Relaxed structures from a DFT study of the Si-terminated fluorite NiSi2(111) / 4 atomic planes of hcp Ru(0001) / Si-terminated fluorite NiSi2(111) junction

They can include metastable forms and reference structures, such as a clean host or a free molecule. Learned potentials proposed many of the starting structures, and made any amorphous part.

The stack (Ni56Ru52Si112), relaxed in r2SCAN under constraints:
220
Lattice="9.9678 0 0 -4.9839 8.6324 0 0 0 47" pbc="T T F"
Si 2.136 0.411 6.5
Si 8.544 1.644 6.5
Si 4.984 2.877 6.5
Si 1.424 4.111 6.5
Si -2.136 5.344 6.5
Si 4.272 6.577 6.5
Si 0.712 7.81 6.5
Ni 0 0 7.298
Ni 6.408 1.233 7.298
Ni 2.848 2.466 7.298
Ni -0.712 3.7 7.298
Ni 5.696 4.933 7.298
Ni 2.136 6.166 7.298
Ni -1.424 7.399 7.298
Si 4.272 0.822 8.095
Si 0.712 2.055 8.095
Si 7.12 3.289 8.095
Si 3.56 4.522 8.095
Si 0 5.755 8.095
Si -3.56 6.988 8.095
Si 2.848 8.221 8.095
Si 0 0 9.634
Si 6.408 1.233 9.634
Si 2.848 2.466 9.634
Si -0.712 3.7 9.634
Si 5.696 4.933 9.634
Si 2.136 6.166 9.634
Si -1.424 7.399 9.634
Ni 4.272 0.822 10.432
Ni 0.712 2.055 10.432
Ni 7.12 3.289 10.432
Ni 3.56 4.522 10.432
Ni 0 5.755 10.432
Ni -3.56 6.988 10.432
Ni 2.848 8.221 10.432
Si 2.136 0.411 11.229
Si 8.544 1.644 11.229
Si 4.984 2.877 11.229
Si 1.424 4.111 11.229
Si -2.136 5.344 11.229
Si 4.272 6.577 11.229
Si 0.712 7.81 11.229
Si 4.27 0.831 12.763
Si 0.73 2.054 12.764
Si 7.103 3.307 12.777
Si 3.558 4.507 12.763
Si -0.001 5.724 12.776
Si -3.524 6.995 12.777
Si 2.852 8.221 12.773
Ni 8.548 1.681 13.506
Ni 4.31 6.558 13.498
Ni 0.686 7.789 13.508
Ni 2.17 0.432 13.6
Ni 4.955 2.886 13.599
Ni 1.436 4.073 13.597
Ni -2.128 5.341 13.587
Si 0.002 0.01 14.281
Si 6.406 1.224 14.288
Si 2.156 6.161 14.282
Si -0.697 3.719 14.446
Si 5.716 4.917 14.432
Si -1.439 7.392 14.446
Si 2.853 2.465 14.58
Si 8.543 1.665 15.822
Si 4.306 6.575 15.81
Si 0.708 7.787 15.824
Si 2.164 0.451 16.018
Si 4.95 2.866 16.011
Si 1.467 4.073 16.015
Si -2.125 5.34 16.001
Ni 6.448 1.185 16.511
Ni 2.174 6.214 16.502
Ni 4.939 8.627 16.501
Ni 5.717 4.915 16.736
Ni -0.688 3.719 16.763
Ni -1.44 7.39 16.762
Ni 2.864 2.465 17.035
Si 4.52 0.653 17.54
Si 7.146 3.115 17.523
Si 0.167 5.862 17.532
Si -3.735 7.059 17.535
Si 2.858 8.217 17.523
Si 0.446 1.917 17.554
Si 3.597 4.83 17.553
Ru 9.507 0.03 19.228
Ru 6.627 0.777 19.243
Ru 2.452 6.543 19.233
Ru -1.297 2.72 19.369
Ru -2.117 5.314 19.442
Ru 5.184 5.899 19.373
Ru -0.269 7.359 19.366
Ru 5.897 3.387 19.504
Ru 0.532 4.582 19.474
Ru -2.786 7.99 19.477
Ru 3.969 1.423 19.593
Ru 1.437 2.037 19.583
Ru 3.245 3.897 19.585
Ru 0.958 6.227 21.437
Ru 5.54 7.51 21.439
Ru 2.845 8.194 21.362
Ru 5.211 0.245 21.51
Ru -0.246 1.541 21.471
Ru 7.068 2.219 21.48
Ru -0.997 4.214 21.508
Ru 6.346 4.873 21.524
Ru 3.625 5.566 21.505
Ru -1.701 6.823 21.488
Ru 2.509 0.875 21.6
Ru 1.716 3.619 21.603
Ru 4.45 2.921 21.657
Ru 1.31 2.022 23.511
Ru -2.881 7.91 23.508
Ru 4.353 8.608 23.454
Ru 6.718 0.678 23.631
Ru 4.065 1.356 23.64
Ru -1.392 2.652 23.601
Ru 0.536 4.706 23.623
Ru 5.178 5.964 23.606
Ru 2.456 6.656 23.587
Ru -0.168 7.316 23.603
Ru 5.958 3.336 23.748
Ru 3.263 4.02 23.672
Ru -2.123 5.303 23.674
Ru 2.382 0.86 25.528
Ru -0.15 1.474 25.518
Ru 5.558 7.633 25.526
Ru 1.621 3.54 25.634
Ru -1.697 6.947 25.637
Ru 2.906 8.143 25.607
Ru 5.117 0.177 25.742
Ru -0.896 4.171 25.745
Ru 3.619 5.631 25.738
Ru 0.952 6.215 25.669
Ru 7.16 2.121 25.868
Ru 4.28 2.867 25.884
Ru 6.351 4.986 25.878
Si 3.375 0.98 27.556
Si -0.701 2.244 27.571
Si 5.946 3.312 27.588
Si 2.572 4.469 27.575
Si -1.331 5.668 27.579
Si 5.206 6.698 27.557
Si 1.658 8.413 27.589
Ni 0.955 0.431 28.075
Ni 0.276 4.138 28.348
Ni -0.476 7.809 28.348
Ni 3.087 6.614 28.375
Ni 7.339 1.711 28.6
Ni 3.865 2.902 28.61
Ni 6.63 5.315 28.609
Si 8.837 0.03 29.1
Si 1.656 2.445 29.093
Si 0.961 6.189 29.11
Si -2.632 7.456 29.096
Si 5.245 1.231 29.289
Si -1.872 3.741 29.287
Si 4.498 4.954 29.301
Si 0.966 0.432 30.531
Si 0.274 4.137 30.665
Si 3.088 6.612 30.679
Si -0.468 7.81 30.665
Si 7.381 1.673 30.823
Si 3.817 2.887 30.83
Si 6.648 5.368 30.829
Ni 8.832 0.011 31.512
Ni 1.649 2.464 31.511
Ni 0.964 6.188 31.524
Ni -2.601 7.455 31.514
Ni 5.24 1.215 31.605
Ni -1.85 3.74 31.603
Ni 4.493 4.971 31.613
Si 3.089 0.843 32.347
Si -0.45 2.066 32.348
Si 5.952 3.308 32.338
Si 2.36 4.534 32.335
Si -1.163 5.805 32.336
Si 5.245 7.022 32.348
Si 1.701 8.222 32.335
Si 8.803 0.019 33.882
Si 5.243 1.252 33.882
Si 1.683 2.485 33.882
Si -1.876 3.719 33.882
Si 4.531 4.952 33.882
Si 0.971 6.185 33.882
Si -2.588 7.418 33.882
Ni 3.107 0.841 34.68
Ni -0.453 2.074 34.68
Ni 5.955 3.308 34.68
Ni 2.395 4.541 34.68
Ni -1.165 5.774 34.68
Ni 5.243 7.007 34.68
Ni 1.683 8.24 34.68
Si 0.971 0.43 35.477
Si 7.379 1.663 35.477
Si 3.819 2.896 35.477
Si 0.259 4.13 35.477
Si 6.667 5.363 35.477
Si 3.107 6.596 35.477
Si -0.453 7.829 35.477
Si 3.107 0.841 37.016
Si -0.453 2.074 37.016
Si 5.955 3.308 37.016
Si 2.395 4.541 37.016
Si -1.165 5.774 37.016
Si 5.243 7.007 37.016
Si 1.683 8.24 37.016
Ni 0.971 0.43 37.814
Ni 7.379 1.663 37.814
Ni 3.819 2.896 37.814
Ni 0.259 4.13 37.814
Ni 6.667 5.363 37.814
Ni 3.107 6.596 37.814
Ni -0.453 7.829 37.814
Si 8.803 0.019 38.611
Si 5.243 1.252 38.611
Si 1.683 2.485 38.611
Si -1.876 3.719 38.611
Si 4.531 4.952 38.611
Si 0.971 6.185 38.611
Si -2.588 7.418 38.611

The stack (Ni56Ru52Si112), relaxed in r2SCAN under constraints:
220
Lattice="9.9678 0 0 -4.9839 8.6324 0 0 0 47" pbc="T T F"
Si 2.136 0.411 6.5
Si 8.544 1.644 6.5
Si 4.984 2.877 6.5
Si 1.424 4.111 6.5
Si -2.136 5.344 6.5
Si 4.272 6.577 6.5
Si 0.712 7.81 6.5
Ni 0 0 7.298
Ni 6.408 1.233 7.298
Ni 2.848 2.466 7.298
Ni -0.712 3.7 7.298
Ni 5.696 4.933 7.298
Ni 2.136 6.166 7.298
Ni -1.424 7.399 7.298
Si 4.272 0.822 8.095
Si 0.712 2.055 8.095
Si 7.12 3.289 8.095
Si 3.56 4.522 8.095
Si 0 5.755 8.095
Si -3.56 6.988 8.095
Si 2.848 8.221 8.095
Si 0 0 9.634
Si 6.408 1.233 9.634
Si 2.848 2.466 9.634
Si -0.712 3.7 9.634
Si 5.696 4.933 9.634
Si 2.136 6.166 9.634
Si -1.424 7.399 9.634
Ni 4.272 0.822 10.432
Ni 0.712 2.055 10.432
Ni 7.12 3.289 10.432
Ni 3.56 4.522 10.432
Ni 0 5.755 10.432
Ni -3.56 6.988 10.432
Ni 2.848 8.221 10.432
Si 2.136 0.411 11.229
Si 8.544 1.644 11.229
Si 4.984 2.877 11.229
Si 1.424 4.111 11.229
Si -2.136 5.344 11.229
Si 4.272 6.577 11.229
Si 0.712 7.81 11.229
Si 4.268 0.835 12.764
Si 0.732 2.053 12.765
Si 7.105 3.307 12.774
Si 3.555 4.506 12.764
Si -0.004 5.729 12.774
Si -3.528 6.992 12.774
Si 2.852 8.222 12.775
Ni 8.55 1.679 13.51
Ni 4.305 6.557 13.502
Ni 0.686 7.794 13.508
Ni 2.166 0.429 13.594
Ni 4.958 2.887 13.593
Ni 1.433 4.078 13.592
Ni -2.129 5.341 13.589
Si 0.001 0.007 14.285
Si 6.407 1.226 14.29
Si 2.152 6.164 14.284
Si 5.714 4.919 14.443
Si 2.852 2.465 14.548
Si -0.698 3.717 14.456
Si -1.436 7.394 14.451
Si 8.537 1.67 15.831
Si 4.31 6.576 15.819
Si 0.705 7.784 15.828
Si 2.155 0.436 16.002
Si 4.965 2.872 15.996
Si 1.452 4.087 15.999
Si -2.125 5.343 15.962
Ni 9.916 0.001 16.505
Ni 6.441 1.18 16.513
Ni 2.179 6.214 16.503
Ni 5.7 4.924 16.75
Ni -0.687 3.7 16.775
Ni -1.421 7.406 16.764
Ni 2.858 2.467 16.943
Si 4.483 0.699 17.517
Si 0.5 1.925 17.529
Si 3.573 4.775 17.525
Si 2.852 8.217 17.526
Si 7.133 3.055 17.581
Si 0.225 5.895 17.594
Si -3.784 7.093 17.593
Ru -2.128 5.338 18.361
Ru 9.501 0.046 19.233
Ru 6.602 0.777 19.248
Ru 2.453 6.527 19.234
Ru -1.288 2.702 19.391
Ru 5.15 5.884 19.388
Ru -0.279 7.391 19.384
Ru 5.885 3.4 19.53
Ru 0.51 4.564 19.488
Ru -2.787 7.995 19.499
Ru 3.987 1.439 19.599
Ru 1.425 2.004 19.593
Ru 3.207 3.917 19.591
Ru 0.933 6.218 21.428
Ru 5.538 7.497 21.433
Ru 2.831 8.188 21.368
Ru 5.201 0.26 21.517
Ru -0.245 1.532 21.477
Ru 7.063 2.226 21.474
Ru -1.034 4.233 21.531
Ru 3.6 5.563 21.51
Ru -1.733 6.751 21.475
Ru 2.522 0.887 21.614
Ru 1.703 3.594 21.614
Ru 6.36 4.884 21.556
Ru 4.421 2.927 21.67
Ru 4.343 8.599 23.445
Ru 1.298 2.009 23.52
Ru -2.88 7.899 23.501
Ru 6.711 0.672 23.624
Ru -1.407 2.649 23.605
Ru 0.517 4.691 23.627
Ru 5.161 5.955 23.603
Ru 2.44 6.654 23.574
Ru -0.2 7.298 23.596
Ru 4.062 1.356 23.652
Ru 3.247 4.019 23.68
Ru -2.132 5.3 23.684
Ru 5.944 3.329 23.752
Ru 2.375 0.852 25.531
Ru -0.166 1.464 25.519
Ru 5.55 7.607 25.509
Ru 1.611 3.528 25.64
Ru -1.711 6.945 25.649
Ru 2.896 8.134 25.604
Ru 5.112 0.172 25.738
Ru 3.612 5.633 25.735
Ru 0.925 6.206 25.652
Ru 7.149 2.124 25.844
Ru -0.9 4.154 25.757
Ru 4.272 2.864 25.891
Ru 6.336 4.985 25.883
Si 3.372 0.974 27.558
Si -0.668 2.226 27.588
Si 5.947 3.31 27.592
Si 2.578 4.463 27.572
Si -1.323 5.662 27.578
Si 5.218 6.723 27.573
Si 1.659 8.406 27.586
Ni 0.966 0.43 28.103
Ni 0.285 4.137 28.347
Ni -0.472 7.804 28.346
Ni 3.093 6.609 28.373
Ni 7.346 1.708 28.588
Ni 3.87 2.898 28.611
Ni 6.636 5.313 28.604
Si 8.841 0.025 29.1
Si 1.664 2.446 29.101
Si 0.968 6.187 29.109
Si -2.622 7.45 29.102
Si 5.251 1.228 29.284
Si -1.866 3.737 29.279
Si 4.503 4.952 29.297
Si 0.973 0.43 30.541
Si 0.28 4.135 30.664
Si 3.094 6.609 30.678
Si -0.461 7.807 30.663
Si 7.387 1.67 30.815
Si 3.824 2.885 30.83
Si 6.654 5.365 30.825
Ni 8.837 0.008 31.509
Ni 1.656 2.464 31.513
Ni 0.969 6.186 31.522
Ni -2.593 7.452 31.513
Ni 5.247 1.212 31.601
Ni -1.844 3.736 31.598
Ni 4.501 4.969 31.61
Si 3.096 0.84 32.344
Si -0.445 2.063 32.345
Si 5.958 3.305 32.335
Si 2.367 4.533 32.334
Si -1.157 5.801 32.334
Si 5.251 7.019 32.345
Si 1.707 8.219 32.333
Si 8.809 0.017 33.879
Si 5.249 1.25 33.879
Si 1.689 2.483 33.879
Si -1.87 3.716 33.879
Si 4.537 4.949 33.879
Si 0.977 6.183 33.879
Si -2.582 7.416 33.879
Ni 3.113 0.839 34.677
Ni -0.446 2.072 34.677
Ni 5.961 3.305 34.677
Ni 2.401 4.538 34.677
Ni -1.158 5.772 34.677
Ni 5.249 7.005 34.677
Ni 1.689 8.238 34.677
Si 0.977 0.428 35.475
Si 7.385 1.661 35.475
Si 3.825 2.894 35.475
Si 0.266 4.127 35.475
Si 6.673 5.36 35.475
Si 3.113 6.594 35.475
Si -0.446 7.827 35.475
Si 3.113 0.839 37.013
Si -0.446 2.072 37.013
Si 5.961 3.305 37.013
Si 2.401 4.538 37.013
Si -1.158 5.772 37.013
Si 5.249 7.005 37.013
Si 1.689 8.238 37.013
Ni 0.977 0.428 37.811
Ni 7.385 1.661 37.811
Ni 3.825 2.894 37.811
Ni 0.266 4.127 37.811
Ni 6.673 5.36 37.811
Ni 3.113 6.594 37.811
Ni -0.446 7.827 37.811
Si 8.809 0.017 38.609
Si 5.249 1.25 38.609
Si 1.689 2.483 38.609
Si -1.87 3.716 38.609
Si 4.537 4.949 38.609
Si 0.977 6.183 38.609
Si -2.582 7.416 38.609

The stack (Ni56Ru52Si112), relaxed in r2SCAN under constraints:
220
Lattice="9.9678 0 0 -4.9839 8.6324 0 0 0 47" pbc="T T F"
Si 2.136 0.411 6.5
Si 8.544 1.644 6.5
Si 4.984 2.877 6.5
Si 1.424 4.111 6.5
Si -2.136 5.344 6.5
Si 4.272 6.577 6.5
Si 0.712 7.81 6.5
Ni 0 0 7.298
Ni 6.408 1.233 7.298
Ni 2.848 2.466 7.298
Ni -0.712 3.7 7.298
Ni 5.696 4.933 7.298
Ni 2.136 6.166 7.298
Ni -1.424 7.399 7.298
Si 4.272 0.822 8.095
Si 0.712 2.055 8.095
Si 7.12 3.289 8.095
Si 3.56 4.522 8.095
Si 0 5.755 8.095
Si -3.56 6.988 8.095
Si 2.848 8.221 8.095
Si 0 0 9.634
Si 6.408 1.233 9.634
Si 2.848 2.466 9.634
Si -0.712 3.7 9.634
Si 5.696 4.933 9.634
Si 2.136 6.166 9.634
Si -1.424 7.399 9.634
Ni 4.272 0.822 10.432
Ni 0.712 2.055 10.432
Ni 7.12 3.289 10.432
Ni 3.56 4.522 10.432
Ni 0 5.755 10.432
Ni -3.56 6.988 10.432
Ni 2.848 8.221 10.432
Si 2.136 0.411 11.229
Si 8.544 1.644 11.229
Si 4.984 2.877 11.229
Si 1.424 4.111 11.229
Si -2.136 5.344 11.229
Si 4.272 6.577 11.229
Si 0.712 7.81 11.229
Si 4.272 0.808 12.763
Si 0.711 2.025 12.776
Si 7.155 3.295 12.776
Si 3.564 4.52 12.773
Si -0.001 5.764 12.763
Si -3.54 6.987 12.764
Si 2.832 8.241 12.777
Ni 5.021 2.858 13.501
Ni 1.398 4.089 13.509
Ni 4.277 6.612 13.502
Ni 2.151 0.374 13.597
Ni 8.552 1.643 13.588
Ni -2.1 5.364 13.599
Ni 0.685 7.819 13.599
Si 2.867 2.461 14.287
Si 5.7 4.943 14.281
Si 2.136 6.156 14.286
Si 0.016 0.018 14.439
Si 6.429 1.217 14.437
Si -0.726 3.693 14.449
Si -1.416 7.397 14.577
Si 5.018 2.874 15.815
Si 1.42 4.087 15.826
Si 4.273 6.597 15.816
Si 2.18 0.374 16.012
Si 8.555 1.641 16.003
Si -2.108 5.384 16.014
Si 0.68 7.8 16.012
Ni 2.883 2.513 16.51
Ni 5.652 4.929 16.499
Ni 2.179 6.118 16.507
Ni 0.025 0.018 16.748
Ni 6.431 1.216 16.744
Ni -0.728 3.693 16.767
Ni -1.409 7.396 17.026
Si 4.31 1.116 17.544
Si 0.871 2.155 17.534
Si 6.95 3.369 17.537
Si 3.573 4.518 17.522
Si 0.256 5.583 17.545
Si 2.882 8.042 17.524
Si -3.825 6.854 17.555
Ru 3.167 2.854 19.241
Ru 5.25 4.98 19.211
Ru 2.357 5.72 19.233
Ru 5.906 2.216 19.369
Ru 0.457 3.664 19.375
Ru 4.413 7.68 19.364
Ru 1.257 0.907 19.492
Ru 8.591 1.649 19.456
Ru -2.055 4.308 19.474
Ru 1.629 8.348 19.493
Ru 3.949 0.219 19.59
Ru -0.297 6.365 19.593
Ru -2.818 6.991 19.58
Ru 3.579 4.506 21.337
Ru 6.293 3.85 21.419
Ru 5.479 6.502 21.448
Ru -0.262 0.558 21.526
Ru 7.081 1.203 21.523
Ru 4.339 1.876 21.49
Ru 1.668 2.523 21.48
Ru -0.986 3.167 21.527
Ru 0.926 5.171 21.511
Ru 2.815 7.178 21.456
Ru -1.767 5.82 21.615
Ru 0.172 7.853 21.641
Ru -2.564 8.557 21.641
Ru 5.108 4.94 23.404
Ru 5.904 2.323 23.536
Ru 2.472 5.592 23.503
Ru 3.199 2.978 23.55
Ru -2.146 4.265 23.612
Ru -2.973 6.953 23.566
Ru 4.338 7.617 23.573
Ru 3.977 0.335 23.661
Ru 1.253 1.004 23.718
Ru 8.595 1.652 23.728
Ru 0.537 3.618 23.69
Ru -0.211 6.282 23.66
Ru 1.695 8.289 23.661
Ru 6.214 3.897 25.531
Ru 3.64 4.532 25.499
Ru 5.484 6.434 25.525
Ru 4.388 1.888 25.625
Ru -1.795 5.883 25.641
Ru 2.796 7.121 25.624
Ru 0.984 5.215 25.726
Ru 0.138 7.847 25.732
Ru 6.976 1.245 25.751
Ru 1.764 2.547 25.823
Ru -2.564 8.425 25.751
Ru 9.689 0.44 25.856
Ru -1.057 3.258 25.862
Si 3.64 0.846 27.598
Si 0.191 2.062 27.625
Si 6.816 3.165 27.598
Si 2.858 4.428 27.625
Si -0.485 5.606 27.593
Si -4.069 7.219 27.612
Si 2.451 8.348 27.595
Ni 5.189 4.94 28.2
Ni 5.878 1.243 28.393
Ni 1.638 6.195 28.369
Ni -1.924 7.371 28.355
Ni 9.473 0.053 28.605
Ni 2.293 2.458 28.578
Ni -1.191 3.665 28.607
Si 4.483 2.916 29.124
Si -2.677 5.337 29.127
Si 3.783 6.561 29.127
Si 0.202 7.813 29.113
Si 1.647 0.41 29.269
Si 8.024 1.637 29.293
Si 0.913 4.131 29.273
Si 5.185 4.94 30.58
Si 5.881 1.238 30.692
Si 1.633 6.189 30.68
Si -1.924 7.387 30.673
Si 9.466 0.006 30.828
Si 2.337 2.48 30.81
Si -1.228 3.698 30.83
Ni 4.495 2.904 31.526
Ni -2.676 5.361 31.528
Ni 3.766 6.552 31.528
Ni 0.198 7.814 31.524
Ni 1.657 0.399 31.598
Ni 8.004 1.635 31.612
Ni 0.919 4.149 31.599
Si 3.786 0.834 32.34
Si 0.204 2.061 32.339
Si -0.528 5.779 32.34
Si 2.327 8.202 32.34
Si 6.6 3.307 32.351
Si 3.062 4.528 32.352
Si 5.891 6.984 32.35
Si 1.621 0.419 33.885
Si 8.028 1.653 33.885
Si 4.468 2.886 33.885
Si 0.909 4.119 33.885
Si -2.651 5.352 33.885
Si 3.756 6.585 33.885
Si 0.197 7.819 33.885
Ni 3.756 0.83 34.683
Ni 0.197 2.064 34.683
Ni 6.604 3.297 34.683
Ni 3.044 4.53 34.683
Ni -0.515 5.763 34.683
Ni 5.892 6.996 34.683
Ni 2.332 8.23 34.683
Si 9.452 0.008 35.481
Si 5.892 1.242 35.481
Si 2.332 2.475 35.481
Si -1.227 3.708 35.481
Si 5.18 4.941 35.481
Si 1.621 6.174 35.481
Si -1.939 7.407 35.481
Si 3.756 0.83 37.019
Si 0.197 2.064 37.019
Si 6.604 3.297 37.019
Si 3.044 4.53 37.019
Si -0.515 5.763 37.019
Si 5.892 6.996 37.019
Si 2.332 8.23 37.019
Ni 9.452 0.008 37.817
Ni 5.892 1.242 37.817
Ni 2.332 2.475 37.817
Ni -1.227 3.708 37.817
Ni 5.18 4.941 37.817
Ni 1.621 6.174 37.817
Ni -1.939 7.407 37.817
Si 1.621 0.419 38.615
Si 8.028 1.653 38.615
Si 4.468 2.886 38.615
Si 0.909 4.119 38.615
Si -2.651 5.352 38.615
Si 3.756 6.585 38.615
Si 0.197 7.819 38.615

The stack (Ni57Ru52Si114), relaxed in r2SCAN under constraints:
223
Lattice="9.9678 0 0 -4.9839 8.6324 0 0 0 47" pbc="T T F"
Si 2.136 0.411 6.5
Si 8.544 1.644 6.5
Si 4.984 2.877 6.5
Si 1.424 4.111 6.5
Si -2.136 5.344 6.5
Si 4.272 6.577 6.5
Si 0.712 7.81 6.5
Ni 0 0 7.298
Ni 6.408 1.233 7.298
Ni 2.848 2.466 7.298
Ni -0.712 3.7 7.298
Ni 5.696 4.933 7.298
Ni 2.136 6.166 7.298
Ni -1.424 7.399 7.298
Si 4.272 0.822 8.095
Si 0.712 2.055 8.095
Si 7.12 3.289 8.095
Si 3.56 4.522 8.095
Si 0 5.755 8.095
Si -3.56 6.988 8.095
Si 2.848 8.221 8.095
Si 0 0 9.634
Si 6.408 1.233 9.634
Si 2.848 2.466 9.634
Si -0.712 3.7 9.634
Si 5.696 4.933 9.634
Si 2.136 6.166 9.634
Si -1.424 7.399 9.634
Ni 4.272 0.822 10.432
Ni 0.712 2.055 10.432
Ni 7.12 3.289 10.432
Ni 3.56 4.522 10.432
Ni 0 5.755 10.432
Ni -3.56 6.988 10.432
Ni 2.848 8.221 10.432
Si 2.136 0.411 11.229
Si 8.544 1.644 11.229
Si 4.984 2.877 11.229
Si 1.424 4.111 11.229
Si -2.136 5.344 11.229
Si 4.272 6.577 11.229
Si 0.712 7.81 11.229
Si 4.269 0.833 12.764
Si 0.728 2.056 12.765
Si 7.106 3.306 12.774
Si 3.559 4.51 12.765
Si -0.003 5.727 12.776
Si -3.527 6.996 12.775
Si 2.857 8.222 12.773
Ni 8.55 1.679 13.515
Ni 4.312 6.56 13.508
Ni 0.69 7.794 13.498
Ni 2.165 0.434 13.598
Ni 4.96 2.888 13.593
Ni 1.434 4.078 13.596
Ni -2.132 5.341 13.587
Si 0.004 0.009 14.3
Si 6.407 1.225 14.29
Si 2.155 6.166 14.282
Si -0.701 3.718 14.444
Si 5.714 4.916 14.44
Si -1.431 7.395 14.423
Si 2.856 2.467 14.56
Si 8.546 1.662 15.84
Si 4.307 6.573 15.828
Si 0.712 7.793 15.812
Si 2.163 0.445 16.006
Si 4.954 2.864 15.999
Si 1.458 4.081 16.005
Si -2.128 5.341 15.998
Ni 6.445 1.187 16.514
Ni 2.17 6.217 16.502
Ni 4.941 8.622 16.531
Ni -1.423 7.391 16.722
Ni -0.698 3.721 16.763
Ni 5.713 4.905 16.754
Ni 2.864 2.467 16.984
Si 4.514 0.654 17.545
Si 0.509 1.949 17.495
Si 7.133 3.12 17.52
Si 3.583 4.813 17.544
Si 0.167 5.872 17.534
Si -3.68 7.034 17.506
Si 2.842 8.22 17.528
Ru 6.563 0.771 19.247
Ru 2.381 6.55 19.23
Ru 9.431 0.054 19.271
Ru -1.349 2.708 19.384
Ru -2.191 5.322 19.434
Ru 5.126 5.925 19.357
Ru -0.344 7.357 19.372
Ru 5.829 3.386 19.481
Ru 0.458 4.578 19.478
Ru -2.902 7.984 19.514
Ru 3.876 1.408 19.589
Ru 1.329 2.022 19.602
Ru 3.156 3.892 19.567
Ru 0.9 6.212 21.433
Ru 2.806 8.223 21.388
Ru 5.159 0.256 21.476
Ru -0.312 1.535 21.517
Ru 7.035 2.22 21.47
Ru -1.066 4.185 21.498
Ru 6.262 4.89 21.49
Ru 3.555 5.58 21.466
Ru -1.797 6.828 21.493
Ru 5.443 7.54 21.457
Ru 2.395 0.891 21.633
Ru 4.372 2.913 21.609
Ru 1.627 3.572 21.607
Ru 2.448 6.684 23.539
Ru -0.224 7.326 23.473
Ru -3.001 7.923 23.546
Ru 6.674 0.698 23.602
Ru 3.988 1.352 23.571
Ru 1.183 2.023 23.617
Ru 3.179 4.047 23.592
Ru 0.462 4.655 23.606
Ru -2.198 5.261 23.595
Ru 5.078 5.985 23.576
Ru 9.307 0.01 23.655
Ru -1.424 2.642 23.726
Ru 5.91 3.328 23.679
Ru 0.927 6.225 25.538
Ru -1.73 6.875 25.518
Ru 5.098 0.181 25.613
Ru 2.402 0.878 25.631
Ru 3.544 5.569 25.625
Ru 4.294 2.972 25.723
Ru 1.686 3.678 25.724
Ru 5.479 7.471 25.746
Ru -0.966 4.226 25.833
Ru 6.17 4.911 25.761
Ru 2.818 8.127 25.769
Ru -0.316 1.492 25.927
Ru 6.962 2.263 25.953
Si 3.934 1.325 27.368
Si 1.44 2.085 27.412
Si -2.162 5.534 27.4
Si -2.707 7.908 27.397
Si 6.424 0.453 27.512
Ni -0.143 7.064 27.603
Si -1.401 2.758 27.745
Si 5.193 3.917 27.742
Si 1.434 5.2 27.664
Si 4.273 7.92 27.745
Ni 2.935 3.554 28.532
Ni 5.807 6.128 28.521
Ni 2.197 7.288 28.706
Ni 6.529 2.387 28.837
Ni -0.593 4.793 28.818
Ni -0.044 1.201 28.864
Ni -1.382 8.574 29.116
Si 3.658 5.636 29.28
Si 7.864 0.712 29.626
Si 4.389 1.992 29.645
Si 0.812 3.215 29.579
Si 7.199 4.442 29.571
Si -3.568 8.196 29.634
Si 0.041 6.924 29.752
Si 2.944 3.616 30.911
Si 5.772 6.095 30.904
Si 2.222 7.29 31.013
Si 0.056 1.17 31.124
Si 6.505 2.378 31.113
Si -0.618 4.849 31.092
Si -1.339 8.55 31.275
Ni 3.662 5.651 31.781
Ni 0.829 3.21 31.919
Ni 7.2 4.464 31.904
Ni 7.899 0.715 31.953
Ni 4.355 2.02 31.964
Ni 0.12 6.88 32.009
Ni -3.518 8.122 31.959
Si 5.78 0.336 32.731
Si 2.217 1.565 32.721
Si -1.335 2.796 32.691
Si 5.071 4.061 32.712
Si 1.56 5.245 32.711
Si -2.062 6.487 32.728
Si 4.332 7.688 32.704
Si 7.925 0.734 34.254
Si 4.365 1.967 34.254
Si 0.805 3.2 34.254
Si 7.213 4.433 34.254
Si 3.653 5.667 34.254
Si 0.093 6.9 34.254
Si -3.467 8.133 34.254
Ni 5.789 0.323 35.052
Ni 2.229 1.556 35.052
Ni -1.331 2.789 35.052
Ni 5.077 4.022 35.052
Ni 1.517 5.255 35.052
Ni -2.043 6.489 35.052
Ni 4.365 7.722 35.052
Si 0.093 1.145 35.85
Si 6.501 2.378 35.85
Si 2.941 3.611 35.85
Si -0.619 4.844 35.85
Si 5.789 6.078 35.85
Si 2.229 7.311 35.85
Si -1.331 8.544 35.85
Si 5.789 0.323 37.388
Si 2.229 1.556 37.388
Si -1.331 2.789 37.388
Si 5.077 4.022 37.388
Si 1.517 5.255 37.388
Si -2.043 6.489 37.388
Si 4.365 7.722 37.388
Ni 0.093 1.145 38.186
Ni 6.501 2.378 38.186
Ni 2.941 3.611 38.186
Ni -0.619 4.844 38.186
Ni 5.789 6.078 38.186
Ni 2.229 7.311 38.186
Ni -1.331 8.544 38.186
Si 7.925 0.734 38.984
Si 4.365 1.967 38.984
Si 0.805 3.2 38.984
Si 7.213 4.433 38.984
Si 3.653 5.667 38.984
Si 0.093 6.9 38.984
Si -3.467 8.133 38.984
